Relaxed structures from a DFT study of an Al dangling bond (backed by three N) near the interface of Si3N4 on the polar faces of Al0.25Ga0.75N

They can include metastable forms and reference structures, such as a clean host or a free molecule. Learned potentials proposed many of the starting structures, and made any amorphous part.

A reaction's end (Al20FGa55H22N146Si50), relaxed in r2SCAN:
294
Lattice="11.4786 0 0 -0.4415 11.4701 0 -0.3003 -0.2072 23.7841" pbc="T T T"
H 7.263 10.319 0.013
N 10.195 1.202 0.472
N 0.039 6.631 0.539
N 9.172 4.408 0.679
N 6.988 1.982 0.775
N 3.83 2.717 0.832
N 0.748 3.522 0.837
N 6.088 5.029 0.765
N 2.123 8.899 0.827
N 10.56 9.681 0.808
N 4.302 11.082 0.774
N 1.633 0.418 0.936
N 3.1 5.806 0.937
N 8.3 7.371 0.911
N 5.24 8.043 0.898
N 7.464 10.424 0.997
Ga 8.739 2.498 1.236
Al 0.402 1.679 1.347
Ga 10.136 7.858 1.32
Al 9.246 10.968 1.301
Ga 6.534 0.28 1.416
Ga 3.356 0.895 1.429
Ga 5.687 3.19 1.39
Ga 2.577 4.099 1.45
Ga 10.949 4.873 1.394
Ga 7.832 5.573 1.439
Al 4.762 6.27 1.441
Ga 1.79 7.05 1.363
Al 0.837 10.188 1.399
Ga 6.983 8.633 1.531
Ga 3.899 9.331 1.483
N 8.787 2.513 3.244
N 9.224 10.936 3.22
N 0.355 1.753 3.263
N 5.66 3.32 3.348
N 10.962 4.844 3.305
N 10.099 7.84 3.279
N 0.859 10.074 3.31
N 6.524 0.206 3.362
N 3.488 0.953 3.374
N 2.574 4.056 3.397
N 7.822 5.546 3.36
N 4.823 6.328 3.362
N 1.734 7.111 3.359
N 6.944 8.612 3.439
N 3.895 9.318 3.408
Ga 1.682 0.443 3.907
Ga 10.094 1.24 3.93
Ga 6.994 2.012 3.921
Ga 9.198 4.285 3.94
Al 3.041 5.829 3.912
Ga 10.544 9.647 3.914
Ga 3.901 2.752 3.976
Ga 0.803 3.516 3.955
Al 6.084 5.055 3.964
Ga -0.034 6.609 3.976
Ga 8.328 7.341 3.964
Al 5.213 8.077 4.003
Al 2.136 8.854 3.982
Ga 7.451 10.432 3.955
Ga 4.341 11.141 4.022
N 6.103 5.039 5.849
N 2.998 5.843 5.837
N 1.691 0.457 5.88
N 10.094 1.225 5.883
N 6.984 1.954 5.892
N 3.895 2.747 5.917
N 0.773 3.541 5.911
N 9.248 4.297 5.888
N -0.031 6.555 5.925
N 8.33 7.355 5.899
N 5.189 8.126 5.882
N 2.164 8.847 5.883
N 10.533 9.646 5.865
N 7.417 10.451 5.907
N 4.367 11.125 5.973
Al 6.544 0.21 6.52
Ga 3.453 0.96 6.549
Ga 0.382 1.734 6.543
Ga 8.756 2.498 6.498
Ga 5.667 3.256 6.526
Ga 2.572 4.05 6.504
Al 10.977 4.801 6.503
Ga 7.87 5.553 6.487
Ga 4.773 6.317 6.509
Al 1.72 7.091 6.479
Ga 10.109 7.865 6.511
Ga 6.974 8.639 6.492
Al 3.892 9.362 6.513
Ga 0.83 10.138 6.529
Ga 9.206 10.91 6.523
N 6.533 0.212 8.424
N 8.75 2.5 8.44
N 10.983 4.792 8.396
N 7.823 5.545 8.423
N 1.726 7.089 8.369
N 10.101 7.893 8.448
N 6.943 8.619 8.437
N 3.922 9.324 8.404
N 3.423 0.997 8.511
N 0.415 1.698 8.521
N 5.628 3.279 8.484
N 2.619 4.007 8.462
N 4.828 6.312 8.469
N 0.846 10.18 8.497
N 9.205 10.905 8.472
Ga 9.197 4.306 9.022
Al 6.105 5.027 9.046
Ga -0.04 6.598 9.014
Ga 8.312 7.351 9.003
Al 5.221 8.086 9.023
Al 1.72 0.439 9.137
Ga 10.072 1.227 9.076
Ga 6.976 1.993 9.086
Al 3.896 2.753 9.093
Ga 0.846 3.535 9.088
Ga 3.023 5.812 9.083
Ga 2.154 8.85 9.1
Ga 7.42 10.401 9.07
Ga 4.308 11.129 9.059
Ga 10.555 9.672 9.152
N 9.194 4.304 10.946
N 6.127 4.995 10.941
N -0.014 6.634 10.938
N 8.338 7.37 10.912
N 5.21 8.084 10.91
N 10.061 1.288 11.025
N 3.896 2.76 10.994
N 2.969 5.839 11.032
N 7.419 10.407 11.035
N 4.257 11.045 11.001
N 1.676 0.446 11.06
N 7.035 1.976 11.057
N 0.828 3.521 11.073
N 2.183 8.798 11.07
N 10.552 9.721 11.136
Al 0.36 1.741 11.484
Ga 10.966 4.864 11.519
Ga 6.456 0.168 11.594
Al 8.781 2.573 11.582
Ga 5.663 3.224 11.627
Ga 7.86 5.613 11.582
Ga 4.785 6.27 11.555
Ga 10.097 7.886 11.581
Ga 6.983 8.589 11.557
Al 3.929 9.263 11.606
Ga 3.463 0.963 11.703
Al 1.671 7.064 11.675
Ga 9.132 11.008 11.705
Ga 2.605 4.059 11.78
Ga 0.94 10.103 11.839
H -0.048 -0.09 13.227
F 0.229 1.705 13.166
H 3.653 1.111 13.277
H 10.819 10.658 13.284
N 6.072 0.034 13.426
N 8.917 2.947 13.39
N 6.983 8.284 13.445
N 10.796 5.194 13.45
N 8.083 5.778 13.496
N 5.009 6.11 13.453
N 1.401 7.144 13.548
N 10.001 7.825 13.483
N 4.064 8.689 13.555
N 5.562 3.147 13.723
N 2.94 4.283 13.662
N 8.981 0.01 13.815
N 1.584 9.816 13.839
H 6.537 3.396 13.933
H -0.015 4.533 13.88
Si 9.146 4.564 13.938
H 4.26 9.625 13.95
Si 8.403 7.424 14.003
Si 5.494 7.619 14.043
Si -0.209 6.842 14.115
Si 4.547 4.661 14.212
Si 2.39 8.337 14.325
H 0.448 2.697 14.357
H 9.257 10.974 14.375
Si 5.594 1.362 14.465
Si 6.93 11.201 14.493
Si 8.822 1.731 14.582
N 0.552 3.424 15.065
Si 2.172 3.919 15.14
Si 0.901 10.589 15.139
N 7.239 1.402 15.165
N 1.515 0.797 15.394
N 9.197 4.325 15.608
N 10.669 10.634 15.586
N 3.368 2.744 15.712
N 8.472 7.875 15.711
N 4.648 0.47 15.78
N 10.089 1.841 15.781
N 5.696 7.657 15.755
N 6.574 10.184 15.79
N 4.706 4.841 15.946
N -0.383 6.8 15.871
N 2.817 8.045 16.015
Si 10.608 3.466 16.054
Si -0.11 0.804 16.156
Si 3.012 1.184 16.15
H 9.028 5.122 16.208
N 1.957 5.275 16.266
Si 7.038 8.598 16.295
Si 4.537 3.35 16.844
Si 9.809 7.599 16.756
Si 4.381 7.931 16.753
N 1.296 10.025 16.782
Si 5.261 10.869 16.786
H 6.423 2.073 16.929
Si 0.498 5.76 17.015
Si 3.45 5.405 17.065
Si -0.353 10.206 17.195
N 4.251 9.575 17.399
N 11.059 4.224 17.491
Si 2.519 9.16 17.469
N 5.698 2.374 17.587
H 6.81 6.049 17.695
N 2.591 1.363 17.799
N 10.307 8.918 17.818
N -0.139 0.329 17.891
N 9.396 6.447 17.947
N 6.854 0.127 18.036
N 4.069 6.708 17.962
N 7.087 8.774 18.01
N 3.496 4.012 18.062
H 2.028 0.629 18.202
H 8.738 2.147 18.526
N 0.605 6.752 18.454
Si 7.927 6 18.651
Si 7.373 10.366 18.74
Si 2.666 2.743 18.798
Si 10.058 3.894 18.925
Si 5.918 1.284 19.013
N 9.637 2.213 18.999
N 8.352 4.437 19.203
Si 10.564 6.52 19.232
N 2.112 8.848 19.205
Si 10.357 0.692 19.294
N 8.976 10.676 19.375
Si 10.107 9.299 19.516
Si 6.5 8.132 19.575
Si 4.276 6.286 19.685
N 4.977 -0.054 19.813
N 1.289 3.034 19.826
Si 1.605 7.271 19.806
N 10.924 4.989 19.949
N 3.8 2.314 19.992
N 5.424 4.911 20.027
N 2.566 5.864 20.137
N 7.496 6.868 20.105
N 4.894 7.931 20.135
N 6.395 2.484 20.235
N 9.899 7.773 20.187
N 6.637 9.761 20.176
Si 7.106 4.053 20.298
N 2.14 0.322 20.37
Si 1.718 10.067 20.445
Si 1.121 4.659 20.475
N -0.028 9.891 20.469
Si 4.89 3.378 20.615
Si 3.772 0.75 20.653
Si 4.781 9.743 20.661
Si 1.125 1.6 20.912
N 10.986 0.938 21.009
H -0.385 10.708 20.981
Si 8.69 7.377 21.33
N 0.707 7.373 21.427
H 0.167 8.238 21.387
N 3.138 9.882 21.537
Si 7.26 10.101 21.774
N 8.364 0.29 22.015
N 7.345 4.327 22.038
N 0.774 4.833 22.19
N 9.542 6.033 22.224
N 8.203 8.753 22.181
N 4.071 0.948 22.332
N 4.505 3.655 22.272
N 5.531 10.156 22.265
H 7.56 0.834 22.35
Si 9.804 1.262 22.376
N 1.666 2.301 22.397
N 10.105 3.041 22.379
H 5.472 6.149 22.397
Si -0.166 6.245 22.503
Si 8.955 4.408 22.69
Si 5.762 4.757 22.796
Si 4.048 10.834 22.81
Si 3.42 2.419 22.896
Si 0.368 3.353 22.898
H 1.9 8.671 23.589
H 10.204 9.45 23.568
H 7.941 7.321 23.685
H 4.969 7.893 23.661

A reaction's end (Al20FGa55H20N146Si50), relaxed in r2SCAN:
292
Lattice="11.4786 0 0 -0.4415 11.4701 0 -0.3003 -0.2072 23.7841" pbc="T T T"
H 7.266 10.321 0.016
N 10.196 1.204 0.473
N 0.042 6.633 0.54
N 9.174 4.411 0.68
N 6.99 1.983 0.78
N 3.831 2.718 0.835
N 0.749 3.524 0.838
N 6.09 5.03 0.768
N 2.124 8.9 0.834
N 10.561 9.683 0.814
N 4.303 11.082 0.776
N 1.635 0.419 0.941
N 3.101 5.807 0.942
N 8.303 7.373 0.915
N 5.242 8.044 0.905
N 7.466 10.425 1.001
Ga 8.741 2.5 1.239
Ga 10.139 7.859 1.326
Al 9.248 10.971 1.306
Ga 6.535 0.281 1.42
Ga 3.358 0.896 1.433
Al 0.404 1.681 1.351
Ga 5.687 3.192 1.395
Ga 10.951 4.875 1.398
Ga 7.835 5.575 1.444
Al 4.763 6.272 1.447
Ga 1.791 7.051 1.371
Al 0.838 10.19 1.406
Ga 2.578 4.1 1.454
Ga 6.985 8.634 1.537
Ga 3.9 9.332 1.49
N 8.788 2.516 3.249
N 9.226 10.938 3.225
N 0.356 1.756 3.267
N 10.963 4.847 3.309
N 10.101 7.843 3.287
N 0.86 10.077 3.317
N 6.525 0.208 3.366
N 3.489 0.956 3.38
N 5.66 3.323 3.353
N 2.574 4.058 3.401
N 7.824 5.549 3.366
N 4.823 6.33 3.369
N 1.734 7.113 3.368
N 6.946 8.614 3.445
N 3.895 9.321 3.415
Ga 1.682 0.446 3.914
Ga 10.095 1.242 3.936
Ga 6.995 2.015 3.926
Ga 9.2 4.288 3.947
Al 3.04 5.83 3.921
Ga 10.545 9.65 3.922
Ga 3.901 2.755 3.983
Ga 0.803 3.519 3.962
Al 6.085 5.058 3.97
Ga -0.034 6.61 3.988
Ga 8.331 7.344 3.972
Al 5.214 8.079 4.01
Al 2.135 8.856 3.991
Ga 7.453 10.435 3.962
Ga 4.342 11.144 4.028
N 2.996 5.843 5.847
N 1.691 0.459 5.888
N 10.094 1.227 5.89
N 6.983 1.958 5.896
N 3.893 2.751 5.926
N 0.772 3.544 5.918
N 9.25 4.301 5.897
N 6.104 5.043 5.856
N -0.033 6.558 5.939
N 8.334 7.36 5.909
N 5.189 8.129 5.889
N 2.162 8.851 5.893
N 10.534 9.65 5.874
N 7.419 10.455 5.914
N 4.367 11.128 5.98
Al 6.545 0.213 6.527
Ga 8.756 2.501 6.504
Ga 5.667 3.259 6.531
Ga 2.567 4.051 6.52
Al 10.98 4.802 6.519
Ga 7.871 5.558 6.494
Ga 4.772 6.319 6.516
Al 1.719 7.095 6.489
Ga 10.111 7.873 6.529
Ga 6.974 8.643 6.501
Al 3.891 9.365 6.52
Ga 0.829 10.142 6.542
Ga 9.208 10.913 6.534
Ga 3.453 0.963 6.556
Ga 0.382 1.737 6.552
N 6.535 0.215 8.431
N 8.749 2.505 8.444
N 10.989 4.789 8.416
N 7.824 5.553 8.43
N 1.724 7.094 8.38
N 6.942 8.624 8.445
N 3.92 9.328 8.41
N 3.423 1 8.518
N 0.413 1.698 8.527
N 5.627 3.284 8.489
N 2.608 4.005 8.482
N 4.824 6.314 8.475
N 10.104 7.909 8.471
N 0.844 10.186 8.513
N 9.207 10.908 8.484
Ga 9.196 4.311 9.026
Al 6.104 5.032 9.05
Ga -0.041 6.602 9.026
Ga 8.312 7.359 9.014
Al 5.219 8.089 9.028
Ga 10.073 1.232 9.087
Ga 6.976 1.997 9.089
Al 3.896 2.755 9.101
Ga 0.839 3.517 9.126
Ga 3.019 5.813 9.091
Ga 2.152 8.855 9.111
Ga 7.424 10.406 9.082
Ga 4.309 11.132 9.063
Al 1.721 0.446 9.151
Ga 10.557 9.692 9.187
N 9.191 4.312 10.949
N 6.125 5 10.944
N -0.019 6.638 10.949
N 8.341 7.38 10.922
N 5.207 8.085 10.915
N 10.051 1.293 11.025
N 3.899 2.763 11
N 2.961 5.837 11.039
N 7.426 10.411 11.044
N 4.261 11.048 11.004
N 1.686 0.447 11.069
N 7.035 1.981 11.061
N 0.812 3.483 11.138
N 2.176 8.805 11.079
N 10.555 9.755 11.206
Ga 10.963 4.864 11.528
Ga 6.461 0.168 11.592
Al 0.34 1.687 11.563
Al 8.781 2.579 11.576
Ga 5.666 3.228 11.631
Ga 7.858 5.62 11.583
Ga 4.78 6.271 11.558
Ga 10.096 7.9 11.602
Ga 6.981 8.596 11.562
Al 3.925 9.267 11.606
Ga 3.469 0.965 11.706
Al 1.668 7.07 11.677
Ga 2.603 4.053 11.787
Ga 9.127 11.027 11.756
Ga 0.94 10.117 11.868
F 0.141 1.354 13.216
H 3.675 1.11 13.281
N 6.094 0.02 13.426
N 8.944 2.944 13.383
N 6.978 8.283 13.449
N 10.794 5.199 13.454
N 8.074 5.77 13.498
N 5.005 6.112 13.455
N 1.393 7.154 13.549
N 9.991 7.816 13.495
N 4.056 8.697 13.555
N 5.576 3.144 13.73
N 2.952 4.276 13.661
N 9.022 -0.003 13.8
N 1.571 9.836 13.815
H 6.55 3.398 13.938
H -0.017 4.53 13.873
Si 9.147 4.564 13.935
H 4.26 9.632 13.949
Si 8.394 7.415 14.007
Si 5.487 7.622 14.044
Si -0.214 6.841 14.117
Si 4.555 4.659 14.215
H 0.452 2.631 14.34
Si 2.381 8.348 14.317
H 9.328 10.976 14.348
Si 5.622 1.352 14.462
Si 6.96 11.185 14.486
Si 8.85 1.721 14.566
N 0.553 3.392 15.013
Si 2.174 3.901 15.127
Si 0.896 10.611 15.111
N 7.271 1.388 15.152
N 1.537 0.805 15.405
N 10.669 10.656 15.535
N 9.202 4.323 15.604
N 3.375 2.744 15.715
N 8.464 7.858 15.714
N 4.667 0.473 15.777
N 10.094 1.841 15.783
N 5.688 7.659 15.755
N 6.59 10.18 15.79
N 4.71 4.843 15.947
N -0.383 6.794 15.87
Si 10.615 3.461 16.035
N 2.808 8.048 16.006
Si -0.096 0.814 16.142
Si 3.032 1.183 16.156
H 9.039 5.118 16.207
N 1.951 5.258 16.251
Si 7.036 8.591 16.297
Si 4.371 7.933 16.749
Si 4.543 3.353 16.845
Si 9.805 7.587 16.751
N 1.279 10.014 16.75
Si 5.271 10.867 16.782
H 6.431 2.076 16.932
Si 0.5 5.756 17.008
Si 3.443 5.401 17.056
Si -0.369 10.201 17.153
N 4.244 9.58 17.387
N 11.072 4.215 17.474
Si 2.507 9.166 17.454
N 5.704 2.377 17.588
H 6.811 6.048 17.695
N 2.606 1.355 17.804
N 10.295 8.92 17.795
N -0.142 0.317 17.869
N 9.398 6.437 17.944
N 6.856 0.125 18.035
N 4.055 6.708 17.955
N 7.083 8.77 18.01
N 3.496 4.012 18.06
H 2.03 0.625 18.197
N 0.606 6.751 18.445
H 8.758 2.14 18.486
Si 7.928 5.995 18.651
Si 7.373 10.363 18.738
Si 2.672 2.74 18.8
Si 10.062 3.889 18.913
Si 5.922 1.282 19.014
N 9.643 2.208 18.985
N 8.355 4.431 19.199
Si 10.567 6.515 19.228
N 2.108 8.852 19.193
Si 10.362 0.687 19.28
N 8.978 10.674 19.366
Si 10.111 9.299 19.499
Si 6.501 8.129 19.575
Si 4.273 6.283 19.678
N 4.98 -0.054 19.814
N 1.293 3.032 19.824
Si 1.605 7.272 19.798
N 10.928 4.982 19.938
N 3.804 2.315 19.995
N 5.425 4.91 20.023
N 2.564 5.864 20.133
N 7.499 6.866 20.104
N 4.893 7.928 20.129
N 6.399 2.483 20.237
N 9.902 7.774 20.175
N 6.639 9.758 20.176
Si 7.11 4.05 20.297
N 2.142 0.323 20.37
Si 1.718 10.068 20.437
Si 1.124 4.658 20.472
N -0.027 9.891 20.456
Si 4.894 3.378 20.618
Si 3.774 0.75 20.654
Si 4.782 9.742 20.66
Si 1.126 1.601 20.911
N 10.987 0.939 21.001
H -0.388 10.704 20.972
Si 8.695 7.378 21.325
N 0.707 7.373 21.42
H 0.165 8.238 21.379
N 3.139 9.882 21.532
Si 7.261 10.098 21.774
N 8.366 0.288 22.015
N 7.348 4.327 22.037
N 0.775 4.833 22.187
N 9.547 6.034 22.219
N 8.208 8.752 22.179
H 7.561 0.833 22.348
N 4.072 0.947 22.334
N 4.509 3.654 22.274
N 5.531 10.153 22.264
Si 9.806 1.261 22.373
N 1.667 2.301 22.397
N 10.107 3.041 22.379
H 5.474 6.148 22.398
Si -0.162 6.246 22.503
Si 8.958 4.41 22.689
Si 5.765 4.758 22.799
Si 4.049 10.832 22.811
Si 3.422 2.418 22.898
Si 0.369 3.354 22.898
H 1.9 8.672 23.597
H 10.207 9.452 23.574
H 7.945 7.324 23.688
H 4.971 7.895 23.668

A reaction's end (Al20FGa55H22N146Si50), relaxed in HSE06:
294
Lattice="11.4786 0 0 -0.4415 11.4701 0 -0.3003 -0.2072 23.7841" pbc="T T T"
H 7.314 10.311 0.016
N 10.201 1.203 0.471
N 0.042 6.636 0.528
N 9.173 4.412 0.674
N 6.995 1.982 0.788
N 3.835 2.717 0.827
N 0.753 3.526 0.832
N 6.091 5.027 0.758
N 2.129 8.903 0.839
N 10.568 9.684 0.823
N 4.308 11.079 0.766
N 1.641 0.418 0.945
N 3.105 5.809 0.947
N 8.309 7.375 0.917
N 5.249 8.044 0.91
N 7.477 10.422 1.004
Ga 8.743 2.502 1.246
Ga 10.144 7.862 1.334
Al 9.257 10.971 1.321
Ga 6.545 0.277 1.42
Ga 3.366 0.896 1.435
Al 0.412 1.681 1.354
Ga 5.692 3.191 1.396
Ga 10.953 4.875 1.392
Ga 7.835 5.577 1.441
Ga 1.794 7.053 1.37
Al 0.845 10.192 1.42
Ga 2.584 4.101 1.454
Al 4.766 6.271 1.451
Ga 6.992 8.633 1.545
Ga 3.906 9.33 1.494
N 8.798 2.518 3.247
N 9.236 10.94 3.232
N 0.367 1.758 3.265
N 10.97 4.849 3.301
N 10.109 7.844 3.29
N 0.87 10.078 3.324
N 6.537 0.207 3.365
N 3.503 0.957 3.376
N 5.671 3.323 3.351
N 2.584 4.058 3.397
N 7.831 5.549 3.361
N 4.833 6.33 3.369
N 1.742 7.114 3.362
N 6.956 8.616 3.45
N 3.907 9.323 3.416
Ga 1.696 0.449 3.914
Ga 10.107 1.245 3.938
Ga 7.006 2.014 3.931
Ga 9.209 4.288 3.949
Al 3.049 5.832 3.921
Ga 10.555 9.65 3.93
Ga 3.912 2.758 3.985
Ga 0.811 3.523 3.96
Al 6.095 5.057 3.974
Ga -0.024 6.61 3.988
Ga 8.337 7.343 3.976
Al 5.224 8.08 4.014
Al 2.148 8.855 3.993
Ga 7.463 10.437 3.971
Ga 4.355 11.145 4.033
N 3.01 5.844 5.844
N 1.709 0.461 5.88
N 10.109 1.231 5.885
N 7.001 1.959 5.9
N 3.908 2.753 5.923
N 0.786 3.546 5.909
N 9.261 4.3 5.895
N 6.116 5.043 5.857
N -0.019 6.559 5.933
N 8.343 7.361 5.908
N 5.205 8.13 5.892
N 2.178 8.851 5.891
N 10.546 9.653 5.877
N 7.438 10.457 5.919
N 4.385 11.129 5.981
Al 6.564 0.213 6.534
Ga 0.398 1.738 6.549
Ga 8.777 2.498 6.518
Ga 5.68 3.259 6.534
Ga 2.579 4.052 6.52
Al 10.993 4.802 6.517
Ga 7.884 5.558 6.496
Ga 4.783 6.322 6.517
Al 1.733 7.094 6.489
Ga 10.123 7.871 6.525
Ga 6.988 8.648 6.507
Al 3.907 9.364 6.522
Ga 0.846 10.146 6.539
Ga 9.226 10.924 6.546
Ga 3.469 0.966 6.556
N 6.56 0.215 8.437
N 10.999 4.791 8.406
N 7.837 5.554 8.43
N 1.738 7.094 8.378
N 6.962 8.633 8.45
N 3.937 9.329 8.411
N 3.45 1.003 8.512
N 0.442 1.698 8.504
N 8.779 2.499 8.459
N 5.647 3.283 8.492
N 2.624 4.007 8.475
N 4.837 6.318 8.475
N 10.115 7.902 8.459
N 0.865 10.188 8.501
N 9.235 10.929 8.494
Ga 9.212 4.312 9.027
Al 6.118 5.035 9.048
Ga -0.028 6.598 9.019
Ga 8.325 7.36 9.012
Al 5.238 8.093 9.03
Al 1.741 0.453 9.146
Ga 10.13 1.248 9.134
Ga 7.002 1.998 9.095
Al 3.91 2.761 9.098
Ga 0.85 3.509 9.129
Ga 3.029 5.811 9.093
Ga 2.165 8.857 9.111
Ga 7.459 10.415 9.096
Ga 4.333 11.133 9.055
Ga 10.575 9.684 9.167
N 6.136 5.005 10.941
N -0.009 6.634 10.945
N 8.348 7.38 10.921
N 5.228 8.089 10.919
N 1.76 0.426 11.046
N 3.914 2.767 11.006
N 9.199 4.321 10.952
N 2.971 5.831 11.041
N 4.301 11.044 10.997
N 10.13 1.331 11.076
N 7.059 1.981 11.07
N 0.812 3.488 11.091
N 2.188 8.803 11.08
N 10.573 9.719 11.149
N 7.485 10.42 11.06
Ga 10.984 4.851 11.507
Ga 4.786 6.271 11.55
Ga 6.507 0.157 11.59
Al 8.818 2.58 11.571
Ga 5.684 3.237 11.622
Ga 7.867 5.624 11.573
Ga 10.107 7.893 11.583
Ga 7.003 8.61 11.564
Al 3.935 9.265 11.593
Ga 3.514 0.965 11.657
Al 1.677 7.069 11.669
Al 0.457 1.627 11.783
Ga 2.573 4.034 11.785
Ga 0.916 10.131 11.844
Ga 9.229 11.048 11.771
F -0.023 0.228 13.017
H 1.296 2.122 13.12
H 3.881 1.166 13.305
N 6.059 -0.028 13.411
N 8.958 2.947 13.387
N 10.793 5.207 13.449
N 8.08 5.779 13.491
N 5.011 6.107 13.452
N 9.991 7.826 13.489
N 6.976 8.282 13.457
N 1.392 7.149 13.551
N 4.053 8.683 13.559
N 5.543 3.154 13.712
N 2.926 4.305 13.669
N 8.949 0.021 13.834
N 1.568 9.813 13.82
H -0.011 4.565 13.876
Si 9.15 4.573 13.922
H 4.263 9.619 13.938
H 6.506 3.388 13.969
Si 8.396 7.42 14.001
Si 5.487 7.615 14.036
Si -0.221 6.847 14.106
H 0.412 2.794 14.245
Si 4.532 4.661 14.199
Si 2.385 8.339 14.31
H 9.256 10.992 14.34
H 1.474 1.312 14.405
Si 5.505 1.327 14.372
Si 6.903 11.199 14.494
Si 8.765 1.728 14.558
N 7.174 1.405 15.117
N 0.524 3.406 15.057
Si 2.155 3.927 15.13
Si 0.833 10.551 15.083
N 1.501 0.812 15.316
N 9.175 4.334 15.595
N 10.65 10.633 15.59
N 3.322 2.716 15.704
N 8.461 7.87 15.715
N 4.626 0.438 15.768
N 10.033 1.849 15.772
N 5.675 7.654 15.755
N 6.565 10.182 15.796
N 4.67 4.821 15.938
N -0.395 6.799 15.866
Si 10.572 3.471 16.041
N 2.786 8.069 16.019
Si -0.232 0.786 16.178
Si 3.051 1.152 16.179
H 9.012 5.132 16.191
N 1.932 5.262 16.268
Si 7.023 8.593 16.287
N 1.319 10.134 16.745
Si 4.506 3.334 16.824
Si 9.802 7.596 16.75
Si 4.362 7.931 16.751
Si 5.261 10.863 16.782
H 6.364 2.03 16.887
Si 0.471 5.756 17.008
Si 3.429 5.394 17.06
Si -0.334 10.212 17.201
Si 2.512 9.19 17.434
N 4.241 9.575 17.393
N 11.038 4.221 17.478
N 5.654 2.34 17.557
H 6.802 6.064 17.695
N 2.544 1.35 17.785
N 10.336 8.916 17.811
N -0.166 0.335 17.876
N 9.392 6.451 17.948
N 6.836 0.128 18.031
N 3.478 3.998 18.05
N 4.048 6.701 17.95
N 7.078 8.774 18.005
H 2.092 0.589 18.262
N 0.591 6.745 18.442
H 8.706 2.156 18.577
Si 7.921 6.007 18.649
Si 7.357 10.366 18.729
Si 2.654 2.735 18.794
Si 10.043 3.901 18.917
Si 5.889 1.287 18.999
N 9.63 2.219 18.992
N 8.342 4.442 19.197
Si 10.557 6.522 19.234
N 2.084 8.862 19.165
Si 10.339 0.698 19.308
N 8.968 10.677 19.355
Si 10.099 9.302 19.504
Si 6.493 8.133 19.568
Si 4.264 6.288 19.672
N 4.966 -0.059 19.8
N 1.287 3.038 19.824
Si 1.593 7.273 19.778
N 10.918 4.987 19.939
N 3.803 2.294 19.966
N 5.41 4.913 20.02
N 2.554 5.87 20.12
N 7.486 6.868 20.102
N 4.884 7.935 20.115
N 6.384 2.495 20.206
N 9.884 7.781 20.179
N 6.63 9.762 20.167
Si 7.091 4.066 20.291
N 2.128 0.326 20.352
N -0.035 9.9 20.445
Si 1.71 10.069 20.424
Si 1.114 4.668 20.468
Si 4.881 3.373 20.6
Si 4.776 9.749 20.646
Si 3.763 0.735 20.653
Si 1.121 1.607 20.909
N 10.982 0.939 21.006
H -0.39 10.709 20.968
Si 8.678 7.377 21.326
H 0.143 8.226 21.348
N 0.69 7.367 21.392
N 3.132 9.896 21.51
Si 7.251 10.099 21.767
N 8.367 0.283 22.019
N 7.34 4.325 22.028
N 0.767 4.833 22.18
N 9.536 6.034 22.213
N 8.187 8.749 22.174
N 5.521 10.156 22.246
H 7.564 0.829 22.347
N 4.06 0.943 22.326
N 4.501 3.644 22.257
Si 9.804 1.259 22.392
N 1.664 2.303 22.391
N 10.104 3.038 22.381
H 5.456 6.137 22.386
Si -0.174 6.243 22.494
Si 8.951 4.407 22.688
Si 5.756 4.749 22.79
Si 4.046 10.832 22.804
Si 3.418 2.416 22.894
Si 0.364 3.354 22.896
H 1.898 8.684 23.604
H 10.221 9.461 23.585
H 7.954 7.33 23.693
H 4.98 7.887 23.675
